Relaxed structures from a DFT study of Si substituting for Cu at the metastable form of the Σ5 (310)[001] symmetric tilt grain boundary in θ-CuAl2

They can include metastable forms and reference structures, such as a clean host or a free molecule. Learned potentials proposed many of the starting structures, and made any amorphous part.

A periodic cell (112 Al, 55 Cu and 1 Si atoms), relaxed in r2SCAN with the first 24 atoms held:
168
Lattice="9.5995 0 0 -2.3999 9.4891 0 0 0 26.8257" pbc="T T T"
Al 3.6 2.923 0.104
Al 8.4 2.923 0.104
Al -1.199 8.609 0.603
Al 3.6 8.609 0.603
Al 1.2 2.203 1.254
Al 6 2.203 1.254
Cu 0.021 4.552 1.333
Cu 2.38 4.552 1.333
Cu 4.82 4.552 1.333
Cu 7.179 4.552 1.333
Al 3.6 0.436 1.421
Al 8.4 0.436 1.421
Al 1.2 6.786 1.358
Al 6 6.786 1.358
Al 1.2 6.831 25.486
Al 6 6.831 25.486
Al 1.2 3.562 25.773
Al 6 3.562 25.773
Cu 0.025 1.041 26.032
Cu 2.376 1.041 26.032
Cu 4.824 1.041 26.032
Cu 7.175 1.041 26.032
Al -1.199 5.928 26.422
Al 3.6 5.928 26.422
Al 3.588 2.862 2.866
Al 8.388 2.859 2.87
Al -1.202 6.096 2.884
Al 3.597 6.095 2.884
Cu -0.004 8.314 2.968
Cu 2.396 8.309 2.974
Cu 4.795 8.314 2.969
Cu 7.195 8.309 2.975
Al 1.186 0.97 3.516
Al 5.988 0.969 3.516
Al 1.191 4.266 3.546
Al 5.993 4.266 3.546
Al 1.186 6.722 4.631
Al 5.987 6.72 4.63
Al 3.585 0.326 4.701
Al 8.388 0.325 4.703
Cu -0.021 2.593 5.049
Cu 2.381 2.592 5.042
Cu 4.779 2.594 5.04
Cu 7.183 2.591 5.047
Al -1.222 4.84 5.287
Al 3.581 4.839 5.288
Al -1.213 8.021 5.278
Al 3.592 8.023 5.272
Al 1.165 0.927 6.534
Al 5.984 0.932 6.532
Al 1.172 4.171 6.645
Al 5.977 4.164 6.652
Cu -0.028 6.391 6.892
Cu 2.374 6.407 6.889
Cu 4.779 6.401 6.883
Cu 7.173 6.397 6.903
Al 1.174 8.631 7.104
Al 5.977 8.636 7.117
Al 3.574 2.347 7.244
Al 8.369 2.338 7.265
Al 8.356 4.746 8.479
Al 3.575 4.775 8.456
Al -1.225 7.972 8.469
Al 3.578 7.972 8.462
Cu 2.369 0.682 8.721
Cu 4.778 0.691 8.732
Cu -0.039 0.691 8.776
Cu 7.182 0.692 8.776
Al 1.12 2.944 9.033
Al 5.984 2.94 9.042
Al 1.163 6.07 9.13
Al 5.965 6.115 9.151
Al 3.512 2.332 10.216
Al 1.202 8.51 10.285
Al 6.033 8.523 10.374
Al 8.374 2.19 10.474
Cu -0.05 4.466 10.745
Cu 2.367 4.484 10.714
Cu 4.775 4.456 10.722
Cu 7.177 4.477 10.74
Al -1.196 6.79 10.845
Al 3.617 6.757 10.848
Al 6.032 0.212 10.921
Al 1.243 0.35 10.94
Al 1.163 2.696 12.073
Al 6.018 2.664 12.072
Si 3.967 0.917 12.188
Al 1.175 5.91 12.368
Al 5.954 5.892 12.387
Cu 0.177 8.419 12.63
Cu 4.84 8.415 12.624
Cu 7.218 8.468 12.625
Al 3.582 3.61 12.91
Al 8.37 3.605 12.986
Al -1.21 6.585 13.518
Al 3.47 6.72 13.513
Al 8.365 0.906 13.975
Al 3.558 0.487 14.512
Cu 2.35 4.941 14.709
Cu 7.136 4.947 14.73
Cu 4.764 4.953 14.674
Al 1.136 7.215 14.747
Al 5.966 7.264 14.657
Al 1.155 2.696 14.773
Al 5.988 2.726 14.805
Cu -0.019 4.923 14.751
Al -1.325 9.016 14.908
Al 3.693 9.039 14.915
Al 3.57 3.42 16.301
Al 8.356 3.421 16.324
Al -1.236 6.609 16.294
Al 3.584 6.585 16.293
Cu -0.047 1.204 16.419
Cu 7.179 1.206 16.429
Cu 2.34 1.212 16.475
Cu 4.793 1.21 16.481
Al 5.959 5.223 16.943
Al 5.957 8.519 16.922
Al 1.172 5.216 16.967
Al 1.157 8.541 17.008
Al 1.169 2.792 18.084
Al 5.983 2.8 18.085
Al -1.256 9.166 18.16
Al 3.581 9.159 18.155
Cu -0.035 6.895 18.487
Cu 2.377 6.895 18.47
Cu 4.776 6.896 18.478
Cu 7.17 6.897 18.466
Al 3.575 1.476 18.746
Al 8.374 1.477 18.72
Al 3.581 4.652 18.719
Al 8.375 4.652 18.728
Al 1.183 8.557 19.975
Al 5.986 8.559 19.97
Al 1.181 5.32 20.083
Al 5.981 5.323 20.086
Cu -0.013 3.091 20.332
Cu 2.388 3.1 20.333
Cu 4.788 3.095 20.334
Cu 7.187 3.096 20.336
Al 1.191 0.864 20.566
Al 5.996 0.861 20.561
Al -1.222 7.141 20.7
Al 3.587 7.142 20.693
Al 3.593 1.507 21.901
Al 8.391 1.506 21.899
Al 3.598 4.734 21.914
Al 8.393 4.732 21.914
Cu -0.012 8.786 22.19
Cu 2.402 8.79 22.188
Cu 4.789 8.786 22.189
Cu 7.2 8.792 22.192
Al 1.198 6.542 22.469
Al 5.995 6.541 22.47
Al 1.194 3.383 22.581
Al 5.993 3.385 22.583
Al 1.2 0.952 23.764
Al 5.998 0.951 23.763
Al -1.201 7.299 23.878
Al 3.599 7.301 23.88
Al 3.599 2.713 24.249
Al 8.402 2.712 24.248
Cu -0.007 5.03 24.176
Cu 2.407 5.03 24.171
Cu 4.792 5.033 24.178
Cu 7.206 5.03 24.173
Al 1.198 9.152 24.347
Al 5.997 9.151 24.348

A periodic cell (112 Al, 55 Cu and 1 Si atoms), relaxed in r2SCAN with the first 24 atoms held:
168
Lattice="9.5995 0 0 -2.3999 9.4891 0 0 0 26.8257" pbc="T T T"
Al 3.6 2.923 0.104
Al 8.4 2.923 0.104
Al -1.199 8.609 0.603
Al 3.6 8.609 0.603
Al 1.2 2.203 1.254
Al 6 2.203 1.254
Cu 0.021 4.552 1.333
Cu 2.38 4.552 1.333
Cu 4.82 4.552 1.333
Cu 7.179 4.552 1.333
Al 3.6 0.436 1.421
Al 8.4 0.436 1.421
Al 1.2 6.786 1.358
Al 6 6.786 1.358
Al 1.2 6.831 25.486
Al 6 6.831 25.486
Al 1.2 3.562 25.773
Al 6 3.562 25.773
Cu 0.025 1.041 26.032
Cu 2.376 1.041 26.032
Cu 4.824 1.041 26.032
Cu 7.175 1.041 26.032
Al -1.199 5.928 26.422
Al 3.6 5.928 26.422
Al 3.587 2.862 2.868
Al 8.385 2.861 2.87
Al -1.2 6.102 2.877
Al 3.596 6.101 2.88
Cu -0.005 8.321 2.965
Cu 2.395 8.317 2.976
Cu 4.793 8.321 2.972
Cu 7.193 8.312 2.971
Al 1.181 0.973 3.517
Al 5.982 0.98 3.518
Al 1.189 4.269 3.543
Al 5.987 4.272 3.548
Al 1.184 6.726 4.612
Al 5.976 6.728 4.624
Al 3.583 0.333 4.708
Al 8.387 0.333 4.704
Cu -0.026 2.595 5.045
Cu 2.378 2.596 5.043
Cu 4.772 2.604 5.046
Cu 7.175 2.599 5.049
Al 8.363 4.844 5.274
Al 3.578 4.851 5.285
Al -1.221 8.033 5.263
Al 3.585 8.052 5.276
Al 1.165 0.936 6.535
Al 5.969 0.958 6.55
Al 1.165 4.193 6.621
Al 5.968 4.18 6.651
Cu -0.042 6.401 6.852
Cu 2.365 6.428 6.866
Cu 4.769 6.429 6.884
Cu 7.159 6.421 6.89
Al 1.161 8.646 7.125
Al 5.966 8.667 7.123
Al 3.559 2.369 7.254
Al 8.372 2.354 7.254
Al 3.563 4.791 8.435
Al 8.326 4.771 8.447
Al -1.226 7.99 8.437
Al 3.564 8.013 8.438
Cu 2.359 0.711 8.748
Cu -0.037 0.699 8.774
Cu 4.738 0.743 8.763
Cu 7.168 0.754 8.793
Al 1.177 2.952 8.977
Al 5.93 3 9.059
Al 1.138 6.091 9.074
Al 5.937 6.186 9.146
Al 8.371 2.302 10.331
Al 1.134 8.492 10.276
Al 5.934 8.615 10.39
Al 3.558 2.215 10.454
Cu 2.335 4.485 10.649
Cu -0.061 4.472 10.679
Cu 4.725 4.525 10.705
Cu 7.157 4.518 10.748
Al 5.897 0.276 10.823
Al -1.207 6.778 10.783
Al 3.418 6.817 10.828
Al 1.21 0.256 10.94
Al 1.136 2.665 11.919
Al 5.839 6.297 12.075
Al 1.121 5.798 12.418
Cu 0.03 8.211 12.527
Al 5.954 3.482 12.59
Cu 7.066 8.473 12.658
Cu 4.633 8.67 12.694
Al 3.35 3.802 12.863
Si 5.26 1.135 13.032
Al 8.522 3.505 13.001
Al 2.81 1.016 13.253
Al -1.343 6.485 13.461
Al 3.421 6.762 13.515
Al 8.384 0.875 14.133
Cu 4.745 4.908 14.593
Al 5.895 7.231 14.626
Cu 7.116 4.794 14.694
Cu 2.311 4.988 14.741
Al 1.042 7.276 14.672
Al 1.159 2.7 14.754
Cu -0.048 4.915 14.758
Al -1.244 8.975 14.852
Al 3.516 9.063 15.018
Al 5.947 2.665 15.088
Al 3.529 3.392 16.294
Al 3.581 6.528 16.291
Al -1.267 6.567 16.262
Cu -0.004 1.147 16.428
Cu 2.385 1.165 16.368
Al 8.394 3.365 16.355
Cu 7.2 1.132 16.516
Cu 4.775 1.181 16.617
Al 5.953 5.182 16.932
Al 1.189 8.522 16.948
Al 5.977 8.464 16.914
Al 1.155 5.217 16.965
Al 1.192 2.758 18.063
Al 6.002 2.784 18.132
Al -1.219 9.147 18.132
Al 3.599 9.123 18.214
Cu 7.183 6.867 18.45
Cu -0.026 6.893 18.461
Cu 2.381 6.881 18.46
Cu 4.784 6.861 18.468
Al 8.402 1.454 18.748
Al 3.588 4.625 18.705
Al 8.387 4.633 18.73
Al 3.566 1.456 18.772
Al 1.191 8.53 19.976
Al 5.992 8.528 19.967
Al 1.187 5.312 20.07
Al 5.991 5.309 20.087
Cu -0.001 3.08 20.332
Cu 2.393 3.093 20.335
Cu 4.793 3.092 20.357
Cu 7.198 3.082 20.355
Al 1.2 0.845 20.55
Al 6.001 0.853 20.592
Al -1.21 7.125 20.687
Al 3.591 7.135 20.687
Al 3.59 1.493 21.899
Al 8.408 1.494 21.908
Al 3.602 4.732 21.921
Al 8.401 4.726 21.913
Cu -0.009 8.776 22.186
Cu 2.405 8.775 22.199
Cu 4.795 8.772 22.196
Cu 7.205 8.777 22.187
Al 1.197 6.531 22.464
Al 6.001 6.532 22.469
Al 1.198 3.379 22.58
Al 5.997 3.383 22.595
Al 1.201 0.945 23.761
Al 6.001 0.943 23.763
Al -1.194 7.296 23.882
Al 3.603 7.289 23.882
Al 3.605 2.708 24.246
Al 8.402 2.71 24.25
Cu -0.005 5.027 24.176
Cu 2.407 5.025 24.171
Cu 4.793 5.03 24.183
Cu 7.21 5.029 24.174
Al 1.196 9.15 24.349
Al 6 9.149 24.348

A periodic cell (112 Al, 55 Cu and 1 Si atoms), relaxed in r2SCAN with the first 24 atoms held:
168
Lattice="9.5995 0 0 -2.3999 9.4891 0 0 0 26.8257" pbc="T T T"
Al 3.6 2.923 0.104
Al 8.4 2.923 0.104
Al -1.199 8.609 0.603
Al 3.6 8.609 0.603
Al 1.2 2.203 1.254
Al 6 2.203 1.254
Cu 0.021 4.552 1.333
Cu 2.38 4.552 1.333
Cu 4.82 4.552 1.333
Cu 7.179 4.552 1.333
Al 3.6 0.436 1.421
Al 8.4 0.436 1.421
Al 1.2 6.786 1.358
Al 6 6.786 1.358
Al 1.2 6.831 25.486
Al 6 6.831 25.486
Al 1.2 3.562 25.773
Al 6 3.562 25.773
Cu 0.025 1.041 26.032
Cu 2.376 1.041 26.032
Cu 4.824 1.041 26.032
Cu 7.175 1.041 26.032
Al -1.199 5.928 26.422
Al 3.6 5.928 26.422
Al 3.581 2.866 2.874
Al 8.38 2.863 2.872
Al -1.206 6.113 2.871
Al 3.594 6.11 2.875
Cu -0.013 8.337 2.968
Cu 2.389 8.323 2.97
Cu 4.79 8.333 2.962
Cu 7.189 8.324 2.979
Al 1.175 0.995 3.528
Al 5.978 0.991 3.525
Al 1.184 4.283 3.546
Al 5.982 4.283 3.548
Al 1.168 6.746 4.611
Al 5.97 6.745 4.621
Al 3.578 0.349 4.706
Al 8.377 0.355 4.705
Cu -0.035 2.626 5.052
Cu 2.37 2.617 5.055
Cu 4.769 2.619 5.051
Cu 7.17 2.619 5.06
Al 3.558 4.867 5.29
Al 8.355 4.877 5.28
Al -1.229 8.075 5.274
Al 3.575 8.069 5.259
Al 1.148 0.983 6.563
Al 5.963 0.959 6.557
Al 1.151 4.219 6.645
Al 5.953 4.223 6.64
Cu -0.054 6.452 6.859
Cu 2.35 6.46 6.863
Cu 4.75 6.463 6.862
Cu 7.143 6.465 6.879
Al 1.144 8.683 7.136
Al 5.945 8.7 7.134
Al 3.561 2.381 7.261
Al 8.363 2.395 7.279
Al 3.506 4.831 8.437
Al 8.32 4.825 8.438
Al -1.253 8.043 8.446
Al 3.548 8.024 8.465
Cu 4.733 0.725 8.77
Cu -0.069 0.761 8.801
Cu 2.329 0.771 8.785
Cu 7.147 0.755 8.801
Al 5.955 2.995 9.02
Al 1.135 3.058 9.077
Al 1.154 6.173 9.098
Al 5.927 6.181 9.116
Al 3.537 2.366 10.285
Al 1.118 8.593 10.343
Al 5.91 8.595 10.373
Al 8.325 2.303 10.454
Cu -0.071 4.64 10.605
Cu 4.671 4.568 10.586
Cu 7.119 4.499 10.732
Al 3.55 6.804 10.843
Al -1.308 6.862 10.795
Al 5.904 0.406 10.975
Al 1.059 0.48 10.975
Al 5.676 2.78 12.056
Al 0.847 3.156 12.203
Al 1.202 6.026 12.162
Al 5.894 5.928 12.318
Si 2.666 1.626 12.568
Al 3.39 4.112 12.605
Cu 2.318 8.399 12.62
Cu 7.112 8.41 12.629
Cu -0.06 8.543 12.639
Cu 4.758 8.457 12.632
Al 8.024 3.453 13.015
Al -1.237 6.492 13.443
Al 3.541 6.612 13.595
Al 8.387 0.826 14.052
Al 3.624 0.434 14.449
Cu -0.006 4.747 14.555
Cu 4.774 4.834 14.653
Al 1.101 7.137 14.663
Al 5.982 7.202 14.667
Al 1.28 2.577 14.842
Al 6 2.629 14.791
Cu 2.351 4.868 14.759
Cu 7.142 4.906 14.769
Al -1.302 8.905 14.946
Al 3.683 8.975 14.929
Al 3.604 3.335 16.312
Al 8.396 3.359 16.312
Al -1.217 6.494 16.284
Al 3.569 6.534 16.303
Cu 0.001 1.135 16.416
Cu 7.216 1.131 16.442
Cu 2.397 1.089 16.514
Cu 4.825 1.135 16.471
Al 1.158 5.146 16.942
Al 5.963 5.164 16.949
Al 1.206 8.419 16.94
Al 6.005 8.458 16.942
Al 1.209 2.724 18.078
Al 6.015 2.739 18.079
Al -1.203 9.081 18.167
Al 3.604 9.095 18.16
Cu -0.009 6.822 18.472
Cu 2.397 6.827 18.48
Cu 4.795 6.84 18.47
Cu 7.194 6.835 18.477
Al 8.405 1.421 18.72
Al 3.604 4.589 18.713
Al 8.395 4.59 18.713
Al 3.612 1.413 18.75
Al 1.209 8.492 19.977
Al 6.008 8.504 19.971
Al 1.2 5.264 20.086
Al 6.004 5.27 20.081
Cu 0.011 3.037 20.319
Cu 2.41 3.048 20.337
Cu 4.81 3.047 20.331
Cu 7.211 3.048 20.336
Al 1.215 0.81 20.559
Al 6.013 0.816 20.56
Al -1.2 7.098 20.696
Al 3.604 7.101 20.697
Al 3.616 1.468 21.904
Al 8.414 1.471 21.903
Al 3.608 4.696 21.91
Al 8.41 4.692 21.909
Cu 0.003 8.751 22.194
Cu 2.416 8.755 22.194
Cu 4.804 8.754 22.19
Cu 7.215 8.757 22.192
Al 1.206 6.508 22.46
Al 6.006 6.51 22.46
Al 1.203 3.361 22.578
Al 6.006 3.362 22.581
Al 1.205 0.93 23.762
Al 6.004 0.93 23.761
Al -1.196 7.273 23.879
Al 3.604 7.277 23.878
Al 3.6 2.696 24.248
Al 8.403 2.698 24.245
Cu -0.002 5.014 24.173
Cu 2.412 5.015 24.171
Cu 4.797 5.017 24.174
Cu 7.211 5.016 24.174
Al 1.206 9.146 24.349
Al 6.006 9.147 24.348

A periodic cell (112 Al and 56 Cu atoms), relaxed in r2SCAN with the first 24 atoms held:
168
Lattice="9.5995 0 0 -2.3999 9.4891 0 0 0 26.8257" pbc="T T T"
Al 3.6 2.923 0.104
Al 8.4 2.923 0.104
Al -1.199 8.609 0.603
Al 3.6 8.609 0.603
Al 1.2 2.203 1.254
Al 6 2.203 1.254
Cu 0.021 4.552 1.333
Cu 2.38 4.552 1.333
Cu 4.82 4.552 1.333
Cu 7.179 4.552 1.333
Al 3.6 0.436 1.421
Al 8.4 0.436 1.421
Al 1.2 6.786 1.358
Al 6 6.786 1.358
Al 1.2 6.831 25.486
Al 6 6.831 25.486
Al 1.2 3.562 25.773
Al 6 3.562 25.773
Cu 0.025 1.041 26.032
Cu 2.376 1.041 26.032
Cu 4.824 1.041 26.032
Cu 7.175 1.041 26.032
Al -1.199 5.928 26.422
Al 3.6 5.928 26.422
Al 3.584 2.869 2.877
Al 8.377 2.865 2.874
Al -1.206 6.113 2.871
Al 3.598 6.107 2.883
Cu -0.013 8.337 2.965
Cu 2.389 8.324 2.974
Cu 4.788 8.333 2.965
Cu 7.188 8.323 2.977
Al 1.171 0.996 3.53
Al 5.972 0.995 3.53
Al 1.18 4.287 3.548
Al 5.981 4.286 3.55
Al 5.967 6.746 4.627
Al 1.166 6.751 4.615
Al 3.575 0.353 4.706
Al 8.372 0.356 4.704
Cu -0.041 2.63 5.053
Cu 2.366 2.624 5.06
Cu 4.762 2.626 5.064
Cu 7.162 2.623 5.066
Al 3.56 4.87 5.302
Al 8.347 4.878 5.286
Al -1.231 8.072 5.269
Al 3.575 8.066 5.265
Al 1.148 0.984 6.552
Al 5.945 0.97 6.557
Al 1.153 4.224 6.649
Al 5.943 4.214 6.677
Cu 4.749 6.448 6.887
Cu -0.054 6.458 6.86
Cu 2.352 6.456 6.864
Cu 7.142 6.466 6.881
Al 1.143 8.692 7.133
Al 5.943 8.7 7.126
Al 3.551 2.421 7.288
Al 8.353 2.408 7.275
Al 8.319 4.824 8.44
Al -1.255 8.059 8.431
Al 3.542 8.07 8.403
Al 3.519 4.836 8.54
Cu -0.073 0.776 8.781
Cu 2.341 0.78 8.76
Cu 4.727 0.762 8.795
Cu 7.14 0.771 8.779
Al 5.868 3.024 9.082
Al 1.192 3.057 9.074
Al 5.915 6.137 9.134
Al 1.157 6.174 9.085
Al 1.157 8.607 10.335
Al 5.933 8.59 10.344
Al 8.339 2.34 10.389
Al 3.5 2.226 10.526
Cu -0.067 4.624 10.616
Cu 7.12 4.526 10.723
Al 3.561 6.849 10.719
Cu 4.581 4.502 10.844
Al -1.246 6.871 10.764
Al 1.093 0.434 10.892
Al 5.95 0.353 10.962
Al 5.974 2.722 12.013
Al 1.212 3.227 11.971
Al 1.2 6.094 12.056
Al 5.988 6.151 12.111
Cu 2.397 8.344 12.638
Cu 0.014 8.38 12.584
Cu 4.805 8.424 12.644
Cu 7.174 8.47 12.62
Cu 2.23 1.309 12.784
Al 8.323 3.414 13.046
Al 3.684 3.26 13.2
Al 3.612 6.298 13.305
Al -1.223 6.471 13.448
Al 8.375 0.798 14.073
Al 3.769 0.527 14.343
Al 1.216 7.1 14.611
Al 5.962 7.142 14.618
Al 1.159 2.556 14.742
Cu -0.01 4.814 14.702
Cu 2.355 4.793 14.684
Cu 7.158 4.865 14.743
Al 6.011 2.607 14.77
Cu 4.788 4.831 14.804
Al -1.209 9 14.83
Al 3.694 8.864 14.911
Al 3.558 3.295 16.333
Al 8.389 3.324 16.318
Al -1.212 6.546 16.256
Al 3.575 6.504 16.263
Cu 0.001 1.098 16.422
Cu 7.206 1.106 16.422
Cu 2.397 1.079 16.484
Cu 4.822 1.1 16.481
Al 1.181 5.147 16.935
Al 1.206 8.406 16.889
Al 5.998 8.422 16.893
Al 5.993 5.151 16.973
Al 1.204 2.71 18.067
Al 6.01 2.709 18.076
Al 3.603 9.072 18.146
Al -1.203 9.083 18.159
Cu -0.003 6.831 18.451
Cu 2.4 6.816 18.463
Cu 4.796 6.833 18.466
Cu 7.2 6.833 18.456
Al 3.603 1.395 18.749
Al 8.406 1.401 18.717
Al 3.6 4.589 18.715
Al 8.398 4.594 18.716
Al 1.211 8.48 19.971
Al 6.01 8.495 19.964
Al 1.2 5.267 20.078
Al 6.003 5.269 20.079
Cu 0.008 3.037 20.317
Cu 2.407 3.046 20.334
Cu 4.809 3.04 20.329
Cu 7.208 3.041 20.33
Al 1.214 0.806 20.555
Al 6.011 0.806 20.55
Al -1.194 7.102 20.681
Al 3.608 7.098 20.689
Al 3.613 1.463 21.897
Al 8.412 1.466 21.897
Al 3.61 4.692 21.909
Al 8.41 4.693 21.902
Cu 0.004 8.748 22.191
Cu 2.417 8.751 22.193
Cu 4.805 8.751 22.187
Cu 7.216 8.751 22.188
Al 1.207 6.505 22.458
Al 6.011 6.506 22.457
Al 1.206 3.36 22.577
Al 6.009 3.358 22.578
Al 1.204 0.929 23.759
Al 6.005 0.927 23.761
Al -1.192 7.276 23.881
Al 3.61 7.268 23.867
Al 3.603 2.695 24.243
Al 8.407 2.695 24.242
Cu 0 5.014 24.168
Cu 2.415 5.013 24.175
Cu 4.801 5.013 24.169
Cu 7.214 5.014 24.172
Al 1.205 9.146 24.347
Al 6.006 9.146 24.346

A slab (112 Al, 55 Cu and 1 Si atoms), relaxed in r2SCAN with the first 24 atoms held:
168
Lattice="9.5995 0 0 -2.3999 9.4891 0 0 0 39.15" pbc="T T F"
Al 1.202 6.825 18.48
Al 6.001 6.825 18.48
Al 1.202 3.579 18.765
Al 6.001 3.579 18.765
Cu 0.028 1.049 19.015
Cu 2.376 1.049 19.015
Cu 4.827 1.049 19.015
Cu 7.175 1.049 19.015
Al -1.198 5.928 19.406
Al 3.602 5.928 19.406
Al 3.602 2.924 19.927
Al 8.401 2.924 19.927
Al -1.198 8.62 20.423
Al 3.602 8.62 20.423
Al 1.202 2.212 21.069
Al 6.001 2.212 21.069
Al 3.602 0.432 21.234
Al 8.401 0.432 21.234
Cu 0.023 4.559 21.152
Cu 2.381 4.559 21.152
Cu 4.822 4.559 21.152
Cu 7.181 4.559 21.152
Al 1.202 6.794 21.172
Al 6.001 6.794 21.172
Al -1.207 6.896 6.512
Al 3.593 6.895 6.51
Al 1.193 7.23 7.509
Al 5.991 7.23 7.509
Cu 2.393 5.014 7.649
Cu 7.193 5.014 7.649
Cu -0.007 5.014 7.653
Cu 4.793 5.013 7.653
Al 1.192 2.91 8.121
Al 5.992 2.91 8.12
Al -1.197 8.998 8.1
Al 3.603 8.998 8.098
Al 3.592 3.432 9.229
Al 8.392 3.432 9.23
Al -1.206 6.538 9.284
Al 3.593 6.538 9.284
Cu -0.002 1.214 9.485
Cu 2.393 1.216 9.484
Cu 4.798 1.214 9.484
Cu 7.193 1.216 9.483
Al 1.195 8.521 9.84
Al 5.995 8.521 9.839
Al 1.196 5.283 9.905
Al 5.996 5.283 9.905
Al 1.194 2.846 11.062
Al 5.993 2.846 11.062
Al -1.207 9.163 11.143
Al 3.593 9.162 11.142
Cu -0.005 6.917 11.445
Cu 2.396 6.917 11.447
Cu 4.795 6.917 11.444
Cu 7.195 6.917 11.447
Al 3.597 4.65 11.647
Al 8.397 4.65 11.647
Al 3.596 1.508 11.715
Al 8.396 1.508 11.715
Al 1.195 8.572 12.939
Al 5.995 8.572 12.938
Al 1.192 5.342 13.036
Al 5.992 5.342 13.037
Cu -0.004 3.112 13.312
Cu 2.391 3.114 13.309
Cu 4.796 3.112 13.311
Cu 7.191 3.114 13.309
Al 1.197 0.871 13.552
Al 5.996 0.871 13.55
Al -1.2 7.14 13.665
Al 3.6 7.14 13.664
Al 3.591 1.518 14.884
Al 8.39 1.518 14.884
Al 3.597 4.734 14.897
Al 8.396 4.734 14.897
Cu -0.008 8.789 15.168
Cu 2.404 8.788 15.166
Cu 4.791 8.789 15.167
Cu 7.204 8.788 15.167
Al 1.201 6.546 15.449
Al 6 6.546 15.45
Al 1.201 3.381 15.559
Al 6 3.381 15.56
Al 1.201 0.957 16.744
Al 6.001 0.955 16.745
Al -1.201 7.304 16.875
Al 3.598 7.304 16.875
Cu -0.004 5.031 17.147
Cu 2.408 5.032 17.148
Cu 4.795 5.032 17.146
Al 3.607 2.718 17.241
Al 8.404 2.716 17.242
Cu 7.209 5.032 17.15
Al 1.201 9.153 17.33
Al 6 9.153 17.331
Al 3.598 2.855 22.687
Al 8.402 2.855 22.684
Al -1.195 6.096 22.709
Al 3.604 6.096 22.707
Cu -0.001 8.314 22.801
Cu 2.399 8.312 22.796
Cu 4.8 8.312 22.798
Cu 7.201 8.312 22.8
Al 1.197 0.979 23.33
Al 5.993 0.977 23.327
Al 1.194 4.264 23.368
Al 5.993 4.261 23.364
Al 3.598 0.325 24.542
Al 8.396 0.327 24.54
Al 1.196 6.723 24.463
Al 5.998 6.72 24.459
Cu -0.008 2.59 24.872
Cu 2.395 2.589 24.876
Cu 4.793 2.589 24.873
Cu 7.195 2.591 24.863
Al -1.209 4.842 25.121
Al 3.587 4.84 25.119
Al -1.207 8.039 25.112
Al 3.596 8.036 25.104
Al 1.199 0.942 26.389
Al 6.003 0.933 26.378
Al 1.191 4.159 26.496
Al 5.99 4.161 26.489
Cu -0.009 6.418 26.722
Cu 2.391 6.413 26.716
Cu 4.79 6.411 26.712
Cu 7.189 6.412 26.719
Al 1.186 8.646 26.956
Al 6.001 8.642 26.96
Al 3.596 2.33 27.091
Al 8.399 2.337 27.086
Al 3.589 4.762 28.261
Al 8.391 4.771 28.271
Al 3.598 7.962 28.34
Al -1.207 7.936 28.375
Cu 0.008 0.687 28.62
Cu 2.395 0.687 28.637
Cu 4.801 0.689 28.603
Cu 7.21 0.696 28.588
Al 1.193 2.94 28.888
Al 6.013 2.939 28.872
Al 1.191 6.116 28.951
Al 5.997 6.115 28.958
Al 3.615 2.292 30.137
Al 1.237 8.546 30.137
Al 8.399 2.262 30.17
Al 5.962 8.546 30.157
Cu -0.017 4.484 30.516
Cu 2.401 4.495 30.537
Cu 4.798 4.481 30.512
Cu 7.198 4.489 30.531
Al 3.61 6.719 30.71
Al 5.997 0.388 30.826
Al -1.24 6.725 30.809
Al 1.165 0.34 30.889
Al 1.187 6.142 31.875
Al 1.181 2.781 32.013
Al 5.991 2.767 32.004
Al 5.965 6.123 31.974
Cu 0.029 8.244 32.366
Cu 4.717 8.24 32.402
Cu 7.148 8.243 32.387
Al 3.41 1.019 32.506
Al 8.35 0.917 32.554
Al 8.385 3.615 32.63
Al 3.603 3.676 32.636
Si 2.398 8.281 32.578
